Relaxed crystal structures

NiPdSi2 (Pmc21), relaxed in PBEsol:
{"group": "Pmc2_1", "cell": {"a": 3.363, "b": 5.839, "c": 5.361}, "sites": [["Ni", "2a", 0, 0.0565, 0], ["Pd", "2b", 0.5, 0.4326, 0.0112], ["Si", "2a", 0, 0.3069, 0.3327], ["Si", "2b", 0.5, 0.1493, 0.6886]]}

ThNi3Si2 (C2/m), relaxed in r2SCAN:
{"group": "C2/m", "cell": {"a": 15.405, "b": 3.878, "c": 9.351, "beta": 107.82}, "sites": [["Th", "2a", 0, 0, 0], ["Th", "4i", 0.1541, 0, 0.6961], ["Ni", "2d", 0, 0.5, 0.5], ["Ni", "4i", 0.0497, 0, 0.3429], ["Ni", "4i", 0.2172, 0, 0.3915], ["Ni", "4i", 0.3236, 0, 0.0328], ["Ni", "4i", 0.3722, 0, 0.8021], ["Si", "4i", 0.2017, 0, 0.1272], ["Si", "4i", 0.3602, 0, 0.5574], ["Si", "4i", 0.4766, 0, 0.2365]]}

ThNi3Si2 (Imma), relaxed in r2SCAN:
{"group": "Imma", "cell": {"a": 6.584, "b": 9.587, "c": 5.498}, "sites": [["Th", "4e", 0, 0.25, 0.7157], ["Ni", "4c", 0.25, 0.25, 0.25], ["Ni", "8f", 0.2947, 0, 0], ["Si", "8h", 0, 0.0791, 0.1897]]}

La2Ni4ZnSi3 (P4mm), relaxed in r2SCAN:
{"group": "P4mm", "cell": {"a": 4.1, "c": 9.849}, "sites": [["La", "1a", 0, 0, 0], ["La", "1b", 0.5, 0.5, 0.5043], ["Ni", "2c", 0.5, 0, 0.2404], ["Ni", "2c", 0.5, 0, 0.7531], ["Zn", "1a", 0, 0, 0.3714], ["Si", "1a", 0, 0, 0.6438], ["Si", "1b", 0.5, 0.5, 0.1344], ["Si", "1b", 0.5, 0.5, 0.8667]]}
